Relaxed structures: Ta3Lu on amorphous Al2O3

The learned potential PET-MAD made the oxide and the electrode by melting and quenching. DFT then relaxed the atoms toward forces of 0.1 eV/Å.

A periodic stack of oxide and electrode (Al58Lu15O87Ta43), relaxed in r2SCAN:
203
Lattice="10.5 0 0 0 10.5 0 0 0 28.4375" pbc="T T T"
Al 2.554 6.325 0.006
Al 3.093 9.299 0.017
O 8.958 2.466 0.095
O 0.867 6.745 0.227
O 8.9 8.424 0.256
O 4.49 10.23 0.282
O 9.112 5.885 0.425
O 6.467 6.847 0.419
Al 1.653 3.052 0.462
Al 8.631 10.258 0.47
O 3.425 2.566 0.623
Al 4.744 1.372 0.667
O 0.161 3.952 1.129
O 1.059 1.426 1.216
Al 5.194 5.885 1.207
Al 7.585 7.87 1.31
O 1.951 9.152 1.282
O 3.592 6.489 1.52
Al 0.045 5.703 1.621
O 7.25 9.554 1.637
O 9.222 0.707 1.881
Al 9.383 2.554 1.864
O 5.823 1.451 2.08
O 7.944 3.476 2.476
O 5.962 5.106 2.534
Al 0.334 0.722 2.795
Al 6.651 0.059 2.9
O 1.284 6.106 2.852
O 7.516 7.122 2.896
Al 1.794 9.196 2.985
Al 7.783 5.224 3.087
Al 6.547 2.649 3.235
O 9.517 5.567 3.167
Al 2.944 6.472 3.176
O 10.362 2.343 3.432
O 0.047 9.434 3.449
O 2.046 0.397 3.486
O 2.726 8.066 3.941
O 7.322 1.247 4.068
O 6.007 9.414 4.118
O 5.216 3.231 4.226
Al 5.352 5.062 4.25
O 3.636 5.325 4.186
Al 0.277 5.993 4.343
Al 6.878 7.842 4.368
O 7.223 4.838 4.732
O 5.596 6.778 4.958
Al 0.036 2.956 5.095
Al 9.958 8.964 5.124
Al 2.302 0.698 5.195
O 0.746 4.616 5.344
O 0.496 7.47 5.311
O 4.071 1.015 5.432
O 8.254 7.971 5.496
Al 5.176 10.116 5.618
Al 8.078 1.104 5.704
O 9.441 0 5.831
O 1.187 1.874 5.832
Al 4.664 2.704 5.838
O 8.864 2.793 5.779
Al 2.287 8.159 5.763
O 1.572 9.763 6.005
O 4.091 8.826 6.11
Al 7.702 4.113 6.32
O 6.65 0.207 6.44
Al 4.681 7.188 6.431
O 6.22 3.141 6.604
O 3.386 3.652 6.59
O 2.928 6.627 6.622
Al 2.052 4.88 6.726
Al 7.734 7.308 7.15
O 8.112 5.545 7.346
Lu 0.436 0.638 7.583
O 5.976 7.26 7.555
O 7.877 8.754 8.222
Al 6.835 10.385 8.235
Lu 6.039 2.705 8.714
Ta 3.061 3.185 8.679
Ta 3.877 0.434 9.226
Ta 0.47 4.031 9.199
Lu 2.787 6.573 9.422
Ta 8.173 4.82 9.451
Ta 8.817 2.069 9.72
Ta 8.981 9.808 9.716
Lu 6.307 7.815 9.787
Ta 1.099 9.09 10.347
Ta 5.412 4.968 10.624
Ta 10.325 6.263 10.589
Lu 1.22 1.457 10.789
Ta 6.4 0.443 10.866
Ta 4.242 2.39 11.014
Ta 3.78 9.52 11.329
Ta 6.988 3.059 11.732
Ta 9.704 3.711 11.749
Ta 9.257 8.334 11.803
Lu 2.284 4.536 11.951
Ta 4.513 6.985 12.226
Ta 1.643 7.496 12.33
Ta 7.526 5.93 12.383
Ta 8.874 0.756 12.525
Ta 6.516 8.877 12.648
Ta 0.912 9.951 13.392
Ta 5.112 4.631 13.469
Lu 4.018 1.629 13.583
Ta 0.426 2.353 13.863
Lu 10.433 5.668 14.075
Ta 8.869 8.494 14.309
Lu 3.881 9.352 14.547
Lu 7.731 3.21 14.622
Ta 2.963 6.481 14.598
Ta 6.861 0.084 14.728
Ta 6.041 7.359 14.991
Ta 2.441 3.775 15.135
Ta 9.527 0.566 15.517
Ta 1.758 0.823 15.738
Ta 0.893 8.475 15.879
Ta 8.263 5.919 16.028
Ta 5.082 1.879 16.33
Ta 4.772 4.898 16.281
Ta 10.035 3.493 16.484
Ta 1.53 5.693 16.809
Ta 8.424 8.677 16.863
Ta 3.812 7.587 17.029
Ta 7.702 1.457 17.282
Ta 5.878 9.645 17.265
Ta 7.113 4.003 17.631
Ta 3.399 10.366 17.579
Lu 2.278 2.776 17.93
Ta 6.461 6.705 17.851
Lu 0.225 10.378 18.233
Lu 9.501 6.008 19.035
Lu 3.805 5.402 19.183
Lu 5.403 1.823 19.332
Al 6.796 5.785 20.532
O 10.129 7.42 20.803
O 5.206 5.015 21.032
O 2.634 6.091 20.984
O 8.382 5.263 21.219
O 6.059 1.751 21.397
O 6.947 7.436 21.443
Al 1.132 6.827 21.615
Al 8.683 8.032 21.789
O 8.232 9.703 22.047
Al 3.913 5.514 22.08
Al 7.048 0.441 22.228
O 0.519 5.331 22.495
Al 5.846 8.122 22.643
Al 9.243 5.303 22.741
Al 6.113 2.911 22.785
O 4.332 7.117 22.821
O 5.564 9.909 22.916
O 1.576 7.852 23.029
O 7.483 1.797 23.346
O 3.14 4.455 23.32
O 9.288 7.153 23.361
O 6.096 4.485 23.579
O 4.843 2.152 23.863
O 9.097 4.064 23.923
Al 1.457 4.866 23.904
Al 4.548 0.323 24.068
Al 2.999 7.304 24.091
O 6.646 7.494 24.076
Al 3.177 2.844 24.399
O 2.861 0.869 24.469
Al 0.2 7.619 24.473
Al 8.427 2.625 24.569
Al 5.93 5.897 24.562
O 1.464 3.307 24.707
O 1.544 6.366 24.901
O 3.446 8.83 25.038
O 0.499 9.424 25.048
O 9.737 1.612 25.336
O 4.348 6.432 25.259
Al 2.147 10.035 25.399
Al 7.72 7.743 25.502
O 8.085 9.594 25.521
O 5.39 0.444 25.644
Al 5.464 2.224 25.833
Al 9.645 10.369 25.818
O 7.2 2.557 25.87
Al 0.343 2.921 26.001
O 3.989 3.215 25.978
O 7.042 6.062 25.983
O 9.509 7.414 26.071
Al 4.476 7.864 26.25
Al 6.652 10.08 26.508
O 10.041 4.284 26.625
O 6.101 8.431 26.559
O 2.171 10.176 27.17
O 1.266 2.22 27.308
Al 6.636 5.587 27.578
O 3.391 7.709 27.632
O 9.97 10.438 27.576
O 5.518 2.324 27.749
Al 7.375 2.38 27.697
Al 3.97 3.667 27.718
O 7.382 0.508 27.799
Al 9.849 7.19 27.82
O 7.455 4.164 27.958
Al 0.974 0.648 28.081
Al 9.243 4.215 28.127
O 2.445 4.595 28.111
O 4.985 5.078 28.066

A periodic stack of oxide and electrode (Al58Lu15O87Ta43), relaxed in r2SCAN:
203
Lattice="10.5 0 0 0 10.5 0 0 0 27.3592" pbc="T T T"
O 9.542 0.971 0.132
O 6.772 2.564 0.449
O 6.726 7.658 0.509
O 2.287 1.903 0.639
O 1.909 10.009 0.581
Al 1.932 8.146 0.739
Al 7.883 1.229 0.848
Al 0.048 10.142 0.916
O 0.062 3.461 1.024
O 3.835 8.309 1.025
O 4.726 3.711 1.192
Al 6.495 4.322 1.169
Al 1.204 4.92 1.396
O 2.025 6.583 1.589
O 0.285 8.473 1.665
O 10.129 5.609 2.038
Al 2.235 0.825 2.066
Al 9.411 3.988 2.231
O 6.115 5.824 2.295
Al 6.838 7.44 2.288
O 0.508 0.6 2.492
O 8.234 0.965 2.527
O 7.689 4.068 2.455
Al 3.741 3.542 2.674
Al 10.147 7.225 2.719
Al 4.112 8.573 2.734
O 2.278 4.528 2.868
O 5.851 8.766 3.014
O 8.423 7.583 3.083
O 3.242 10.043 3.108
O 3.192 1.953 3.218
Al 2.366 6.251 3.267
Al 9.668 1.268 3.448
O 9.818 3.059 3.696
O 3.788 7.11 3.737
Al 6.49 4.852 3.847
O 4.768 4.086 4.046
O 0.941 6.996 3.989
Al 3.728 0.727 4.384
O 5.568 0.793 4.645
Al 6.013 9.563 4.639
O 8.966 5.655 4.809
O 6.436 6.47 4.811
Al 8.152 7.205 4.912
O 7.283 3.605 4.998
Al 9.064 3.974 5.023
O 9.557 0.655 5.134
Al 4.773 7.024 5.296
O 7.492 8.986 5.268
O 4.649 8.805 5.481
Al 6.396 2.131 5.583
Al 0.741 7.272 5.719
O 9.659 8.042 5.718
Al 3.982 3.97 5.782
O 2.972 0.489 5.938
Al 8.988 9.647 5.883
O 2.374 3.316 6.24
O 4.095 5.675 6.175
O 5.186 2.95 6.491
O 9.795 3.392 6.503
O 1.938 8.26 6.507
O 0.95 5.861 6.698
Al 9.54 1.542 6.81
O 7.627 1.762 6.823
Al 3.304 9.382 6.911
Al 2.465 1.724 7.221
Al 0.949 4.163 7.245
O 0.683 1.439 7.478
O 9.05 10.247 7.524
Lu 7.294 3.941 7.722
Ta 4.459 5.808 8.32
Ta 1.965 6.869 8.425
Lu 7.135 0.506 8.697
Ta 4.818 8.309 8.916
Lu 10.029 8.765 8.978
Ta 4.117 0.664 9.436
Lu 0.726 1.644 9.645
Ta 4.969 3.687 9.823
Ta 2.173 4.429 9.826
Ta 9.798 5.116 9.794
Ta 6.886 6.044 10.197
Ta 2.576 8.997 10.178
Ta 7.92 3.339 10.538
Ta 3.93 6.492 10.975
Ta 0.896 6.705 11.241
Ta 8.729 0.606 11.298
Lu 5.726 9.301 11.393
Ta 8.637 7.982 11.451
Ta 5.701 1.739 11.575
Ta 0.435 9.688 11.731
Ta 0.205 3.501 12.131
Lu 2.813 1.064 12.296
Ta 3.052 4.118 12.375
Ta 5.79 4.624 12.351
Ta 8.672 5.403 12.674
Ta 7.816 2.558 13.136
Lu 2.882 8.24 13.304
Ta 7.839 10.032 13.605
Lu 6.39 7.3 13.781
Ta 9.981 8.126 13.775
Ta 10.253 1.048 13.915
Ta 0.953 5.593 13.971
Ta 4.801 2.509 14.257
Ta 5.075 10.285 14.443
Ta 1.935 2.923 14.746
Ta 9.636 3.684 14.926
Ta 6.9 4.466 14.976
Lu 3.876 5.485 15.15
Ta 2.239 0.135 15.386
Ta 8.949 6.376 15.59
Ta 7.557 1.514 15.747
Ta 1.317 7.856 15.794
Ta 9.672 9.723 16.136
Ta 6.976 9.051 16.319
Ta 4.075 8.285 16.609
Ta 10.46 1.742 16.698
Ta 5.297 3.328 16.883
Ta 4.655 0.432 17.032
Lu 1.053 5.196 17.008
Ta 6.284 6.251 17
Lu 8.279 3.872 17.774
Ta 8.129 0.419 18.108
Lu 2.608 2.586 18.078
Lu 1.47 9.682 18.205
Lu 9.074 7.664 18.305
Ta 4.365 5.385 18.478
Lu 5.993 8.511 19.088
Al 3.781 0.064 19.67
O 7.28 0.128 20.091
O 8.116 8.157 20.232
O 2.154 10.179 20.303
O 4.603 1.506 20.441
O 2.318 2.915 20.393
Al 9.208 2.448 20.543
O 4.72 4.525 20.608
O 10.053 0.888 20.804
Al 8.819 9.891 20.798
O 4.91 9.614 20.906
Al 5.97 0.636 21.115
Al 3.956 2.986 21.056
O 10.068 4.01 21.056
Al 7.613 7.03 21.43
O 5.743 7.09 21.377
Al 0.854 10.385 21.425
Al 1.219 3.669 21.513
O 7.539 5.263 21.642
Al 5.755 5.319 21.738
O 10.265 9 21.661
Al 4.686 8.356 22.103
O 8.585 2.568 22.354
O 2.136 4.874 22.428
O 6.295 1.54 22.52
Al 8.806 4.311 22.537
O 8.257 10.194 22.522
O 4.082 2.963 22.875
O 8.169 7.542 22.972
O 1.292 0.153 23.142
O 0.931 2.838 23.146
O 3.231 8.53 23.147
Al 9.328 8.905 23.257
Al 7.952 1.242 23.407
Al 3.575 4.569 23.45
O 5.193 5.29 23.434
O 5.649 8.796 23.473
O 10.009 5.216 23.565
Al 5.32 2.039 23.943
Al 1.037 4.418 24.004
Al 1.772 9.158 23.958
Al 0.614 1.468 24.186
Al 7.034 8.104 24.231
O 0.275 8.283 24.232
O 7.775 4.378 24.363
O 4.551 0.583 24.488
Al 4.245 9.382 24.521
O 9.473 0.935 24.583
O 2.537 4.996 24.806
O 6.864 1.367 24.873
O 8.299 9.091 24.908
Al 6.207 4.923 25.087
Al 9.252 4.879 25.166
O 6.661 6.734 25.217
O 5.176 3.411 25.417
O 2.656 9.639 25.409
O 0.125 3.863 25.595
O 1.545 1.654 25.684
Al 10.455 7.771 25.906
Al 5.886 0.284 25.968
O 5.281 9.063 25.959
Al 8.868 10.438 26.036
O 9.252 6.435 26.149
Al 2.694 5.807 26.361
O 4.307 6.37 26.481
O 1.539 7.235 26.534
Al 2.699 0.607 26.626
Al 7.565 6.631 26.709
O 10.061 9.242 26.73
O 4.512 1.044 26.95
O 7.298 0.014 27.039
Al 1.08 2.935 26.97
O 6.97 5.007 26.951
Al 5.112 2.685 27.111
Al 5.012 7.797 27.144
O 2.075 4.475 27.302

A periodic stack of oxide and electrode (Al58Lu15O87Ta43), relaxed in r2SCAN:
203
Lattice="10.5 0 0 0 10.5 0 0 0 28.0546" pbc="T T T"
O 8.67 8.654 0.102
O 6.434 0.299 0.244
O 0.954 1.202 0.275
O 8.594 2.149 0.515
O 6.099 7.709 0.5
Al 6.831 6.153 0.753
Al 6.982 9.181 0.752
Al 9.787 7.441 0.915
Al 2.498 1.725 1.252
Al 10.159 1.863 1.256
Al 3.8 6.389 1.267
O 5.326 5.317 1.413
Al 2.198 8.98 1.518
O 8.359 6.606 1.709
Al 7.49 1.246 1.784
O 0.771 7.878 1.874
O 3.511 3.014 2.008
O 2.542 0.152 2.186
O 6.373 2.501 2.2
O 2.547 5.518 2.223
O 3.577 7.986 2.194
O 7.382 9.937 2.316
O 0.959 2.473 2.43
Al 5.178 3.707 2.385
O 9.204 1.288 2.671
Al 1.382 6.439 3.229
Al 2.724 3.897 3.395
Al 8.463 6.298 3.437
O 10.19 5.888 3.554
Al 10.432 1.795 3.8
Al 2.519 0.605 3.895
O 4.46 4.346 3.941
Al 3.911 8.145 3.987
Al 7.305 9.373 3.976
O 7.426 5.07 4.074
O 5.75 8.509 4.186
O 8.343 7.872 4.284
O 2.089 7.61 4.419
O 0.828 0.371 4.458
O 2.831 2.256 4.451
O 1.705 4.903 4.495
O 3.559 9.869 4.574
O 10.159 3.065 4.952
Al 0.021 4.798 4.977
O 7.576 0.168 5.074
O 4.394 6.862 5.346
Al 4.641 5.119 5.512
O 5.464 2.119 5.779
Al 7.597 4.576 5.75
Al 5.779 7.862 5.856
Al 3.805 2.436 5.954
O 9.164 5.641 5.976
Al 8.82 7.466 5.999
Al 0.437 10.064 6.005
Al 6.988 1.424 6.131
Al 1.573 7.676 6.147
O 10.361 8.349 6.062
O 8.046 2.93 6.336
Al 3.654 10.037 6.322
O 3.57 4.117 6.621
O 6.089 5.051 6.556
Al 9.811 2.655 6.737
O 7.286 7.918 6.748
O 2.022 9.353 6.68
O 10.109 0.87 6.797
O 5.052 9.165 6.844
O 3.222 1.102 6.938
O 0.647 3.755 7.266
O 1.93 6.457 7.31
Al 2.161 4.711 7.744
O 7.022 0.617 7.772
Al 6.4 9.408 8.081
Lu 9.12 0.435 8.719
Lu 5.266 4.426 8.673
Lu 2.396 0.384 8.86
Ta 0.479 3.177 9.392
Ta 2.171 6.956 9.568
Ta 6.276 1.246 9.86
Ta 7.769 7.975 10.075
Ta 0.042 8.605 10.42
Ta 2.62 4.471 10.579
Ta 5.145 9.545 10.587
Ta 8.468 2.794 10.716
Ta 10.108 5.499 10.756
Ta 0.509 0.993 11.101
Ta 7.232 5.577 11.083
Ta 3.48 1.78 11.259
Ta 4.477 6.603 11.256
Ta 2.616 9.241 11.331
Ta 8.259 10.222 11.511
Ta 5.586 3.61 11.633
Ta 0.615 3.369 12.374
Ta 1.667 6.804 12.355
Ta 6.464 8.263 12.598
Ta 9.133 7.311 12.655
Ta 0.378 9.647 13.038
Ta 8.395 4.368 13.118
Lu 5.862 0.761 13.163
Ta 9.124 1.618 13.45
Ta 5.872 5.845 13.709
Lu 3.235 4.389 13.868
Lu 3.805 8.38 14.025
Lu 2.293 1.31 14.112
Ta 0.31 5.398 14.328
Ta 8.335 9.497 14.335
Lu 6.129 3.286 15.055
Ta 0.2 8.041 15.148
Ta 8.125 6.552 15.39
Ta 10.202 3.076 15.455
Ta 10.456 0.37 15.735
Ta 6.316 8.59 15.861
Ta 2.464 6.607 16.025
Ta 4.768 0.494 16.239
Ta 7.662 1.017 16.271
Ta 2.352 9.665 16.29
Ta 5.183 5.829 16.453
Ta 1.57 4.244 17.041
Ta 2.478 1.799 17.276
Ta 10.322 6.323 17.281
Ta 8.828 9.033 17.261
Lu 8.147 4.216 17.453
Ta 4.3 8.226 17.57
Lu 5.467 2.619 18.294
Lu 9.845 1.616 18.447
Ta 6.432 10.013 18.374
Lu 7.147 6.959 18.677
Lu 1.069 8.755 18.804
Ta 3.733 0.127 18.893
Lu 3.414 5.749 18.969
Lu 0.054 5.098 20.072
Al 8.434 10.054 20.319
O 9.073 1.22 20.481
Al 8.139 2.821 20.609
O 2.361 9.418 20.665
O 4.088 1.013 20.841
O 10.352 9.404 20.811
O 6.836 6.875 20.936
O 3.405 6.527 21.068
O 6.524 2.019 21.233
Al 5.692 0.377 21.34
O 9.651 3.586 21.368
O 9.586 6.499 21.42
O 5.025 9.07 21.391
Al 1.145 10.481 21.431
O 1.458 1.764 21.453
Al 3.456 8.283 21.463
O 4.132 3.705 21.634
O 7.267 4.322 21.631
Al 3.184 2.149 21.735
Al 7.963 5.866 21.807
Al 6.524 8.317 21.846
Al 9.722 8.19 21.923
Al 5.88 3.418 22.032
O 1.567 4.501 21.954
O 8.161 9.015 21.984
Al 3.163 5.161 22.155
Al 0.531 3.097 22.252
O 3.044 8.118 23.229
O 1.152 10.274 23.179
O 5.63 0.349 23.33
O 3.238 1.712 23.498
O 8.123 6.374 23.535
O 0.071 7.907 23.499
O 5.935 7.973 23.56
O 3.909 5.552 23.73
O 5.781 3.245 23.769
O 0.536 2.612 23.933
Al 4.362 7.251 24.204
Al 1.593 8.729 24.159
Al 1.729 1.083 24.276
Al 4.87 1.757 24.34
Al 9.733 6.58 24.262
Al 5.032 4.528 24.774
Al 7.085 7.19 24.811
Al 5.694 9.695 24.783
O 10.477 5.286 25.118
O 5.822 6.023 25.265
O 2.155 9.99 25.39
O 4.101 3.229 25.504
Al 0.405 3.5 25.51
O 4.445 8.475 25.54
O 7.233 8.963 25.482
O 1.831 7.422 25.599
O 5.16 0.65 25.735
O 8.79 7.081 25.794
O 1.521 1.84 25.954
O 10.133 9.945 26.251
Al 8.788 8.907 26.39
O 9.402 3.627 26.494
Al 2.859 2.864 26.621
O 1.773 4.293 26.619
Al 2.994 8.426 26.565
Al 9.291 5.473 26.681
Al 1.143 0.115 26.849
Al 1.622 6.091 26.828
O 6.348 2.807 27.001
Al 5.422 1.39 27.334
Al 7.904 3.299 27.432
O 7.792 5.131 27.667
O 0.014 6.315 27.717
O 3.059 6.793 27.716
O 3.623 1.781 27.816
O 2.201 9.383 27.846

A periodic stack of oxide and electrode (Al58Lu15O87Ta43), relaxed in r2SCAN:
203
Lattice="10.5 0 0 0 10.5 0 0 0 27.1679" pbc="T T T"
Al 7.769 6.885 0.144
O 8.402 0.251 0.214
Al 5.06 5.025 0.348
O 5.627 3.309 0.579
O 6.01 6.463 0.626
O 3.808 8.364 0.622
O 8.436 2.644 0.761
O 3.322 5.115 0.789
Al 2.252 7.356 0.896
O 7.066 8.684 0.941
O 4.704 0.571 1.016
O 0.789 6.111 1.047
Al 3.018 10.047 1.114
Al 5.398 8.098 1.299
Al 0.79 1.965 1.509
O 1.57 8.932 1.524
O 8.702 6.912 1.709
Al 8.61 0.989 1.8
Al 7.048 3.175 1.77
O 1.709 3.32 1.943
O 2.184 0.916 1.982
Al 8.219 8.501 2.318
O 6.999 1.458 2.447
Al 2.285 4.929 2.403
Al 10.219 6.244 2.446
O 9.294 9.864 2.351
O 2.765 6.69 2.622
Al 5.519 0.476 2.726
O 10.044 1.67 2.712
O 5.208 9.162 2.763
Al 0.415 9.269 2.786
O 6.937 4.502 2.871
Al 2.798 2.302 3.157
O 3.495 3.986 3.432
O 10.251 7.733 3.426
O 0.66 5.177 3.523
O 4.33 1.464 3.593
O 7.629 8.403 3.946
O 5.306 6.855 4.01
Al 3.486 6.945 4.215
Al 0.104 1.176 4.347
Al 6.648 5.514 4.302
O 0.861 10.053 4.278
Al 5.91 8.655 4.401
O 6.217 0.059 4.551
O 1.638 2.033 4.609
Al 9.073 7.63 4.86
O 2.731 8.287 5.04
Al 3.993 4.285 5.117
O 8.09 6.218 5.131
Al 4.894 1.335 5.309
Al 0.994 5.327 5.287
O 2.807 5.602 5.283
O 9.222 1.54 5.429
O 5.666 4.635 5.505
Al 7.541 0.791 5.595
Al 0.996 8.63 5.604
O 9.687 9.051 5.715
O 0.239 6.851 5.811
O 3.806 2.77 5.921
O 6.374 2.043 5.974
O 5.212 8.589 6.047
O 3.622 0.329 6.089
Al 2.458 1.688 6.196
O 0.321 4.145 6.447
O 8.155 4.003 6.456
Al 3.533 9.101 6.525
Al 9.447 2.884 6.807
Al 6.472 3.621 6.874
O 7.62 10.219 6.974
O 1.785 9.063 7.192
Lu 9.02 5.816 7.357
Al 9.157 9.257 7.37
O 1.407 1.722 7.548
Lu 6.338 8.548 7.914
Lu 1.118 3.627 8.633
Lu 1.726 7.455 8.805
Lu 0.977 0.2 9.077
Lu 8.047 0.775 9.058
Ta 5.156 0.581 9.604
Ta 6.064 3.632 9.615
Ta 3.648 5.022 9.616
Ta 9.205 8.185 9.668
Ta 8.641 3.593 9.857
Ta 7.104 6.238 10.247
Ta 4.672 7.551 10.296
Ta 10.138 5.674 10.635
Ta 3.725 2.228 10.763
Ta 6.812 9.276 10.986
Ta 3.232 9.744 11.022
Ta 0.779 8.654 11.524
Ta 6.76 1.711 11.611
Ta 1.985 3.983 11.793
Ta 2.692 6.696 11.819
Ta 4.979 4.875 11.867
Ta 9.305 0.087 12.009
Ta 8.759 7.651 12.287
Ta 9.915 3.031 12.391
Ta 1.599 0.992 12.54
Ta 7.851 4.881 12.641
Ta 5.035 10.266 12.892
Ta 5.9 7.304 12.989
Ta 0.301 6.013 13.438
Lu 4.351 2.604 13.711
Ta 2.712 8.935 13.84
Ta 7.612 9.641 14.047
Ta 7.511 2.15 14.053
Ta 10.395 8.885 14.412
Ta 1.466 3.516 14.589
Lu 3.34 5.942 14.632
Ta 10.282 1.26 14.65
Ta 6.101 5.093 14.949
Ta 8.358 6.784 14.888
Ta 9.186 4.064 15.233
Ta 2.464 0.812 15.55
Lu 5.481 0.306 15.953
Ta 5.817 7.702 15.994
Ta 8.441 0.894 16.428
Ta 3.793 3.065 16.431
Lu 0.513 6.535 16.512
Ta 3.202 8.726 16.594
Ta 6.958 3.098 16.727
Ta 8.341 8.751 16.764
Lu 0.608 2.746 17.325
Lu 4.332 5.647 17.645
Lu 0.395 9.97 17.62
Lu 7.9 5.816 17.794
Ta 3.559 0.456 18.242
Ta 5.155 2.556 18.631
Ta 7.035 0.825 18.666
Lu 5.586 8.599 18.951
O 9.241 5.916 19.554
Al 9.755 7.697 19.616
O 0.148 0.303 19.845
O 2.835 0.147 20.191
O 0.998 8.062 20.429
O 7.988 1.321 20.461
Al 1.346 9.794 20.61
Al 3.777 1.607 20.784
O 10.312 3.067 20.804
Al 9.337 4.668 20.787
O 8.799 8.528 20.802
Al 9.677 1.34 20.855
O 5.139 2.996 20.92
O 5.928 7.866 21.002
Al 6.841 2.528 21.099
O 7.672 4.069 21.187
O 0.894 5.497 21.277
O 2.783 3.051 21.357
O 3.452 5.824 21.532
Al 2.026 6.982 21.503
Al 1.266 3.789 21.574
Al 4.205 4.211 21.831
O 3.416 8.256 21.803
Al 7.462 8.319 21.8
Al 4.772 7.009 22.095
O 5.649 5.326 22.304
O 1.516 10.225 22.338
O 9.214 5.317 22.439
O 4.128 0.825 22.487
O 9.511 0.827 22.638
Al 7.442 5.323 22.586
Al 3.23 9.787 22.626
O 6.694 1.829 22.851
O 7.517 7.068 23.037
Al 0.253 5.754 23.133
O 7.104 9.48 23.148
O 0.983 4.063 23.294
O 1.391 7.127 23.264
Al 7.848 0.569 23.385
Al 0.411 0.237 23.611
Al 5.05 1.903 23.604
O 4.464 3.58 23.555
O 5.125 7.023 23.991
Al 5.298 5.147 24.215
Al 6.652 8.026 24.349
O 3.205 9.217 24.311
O 7.092 4.804 24.377
O 1.139 1.651 24.537
Al 1.633 8.225 24.698
Al 0.492 3.322 24.756
O 10.063 5.756 24.779
O 0.441 9.485 24.771
O 8.126 0.601 25.113
Al 8.614 4.789 25.24
O 4.887 1.217 25.28
O 9.302 3.126 25.254
Al 4.255 9.968 25.515
O 5.85 9.276 25.617
O 4.482 4.884 25.808
O 7.854 7.924 25.793
O 1.228 4.352 26.041
Al 1.795 1.251 26.125
O 1.621 7.228 26.209
Al 7.513 9.669 26.324
Al 8.93 1.709 26.407
Al 2.901 4.263 26.449
Al 0.297 5.921 26.435
O 2.809 10.405 26.529
O 3.044 2.511 26.613
O 8.817 5.525 26.818
O 0.3 1.561 27.037
Al 4.699 1.909 26.992
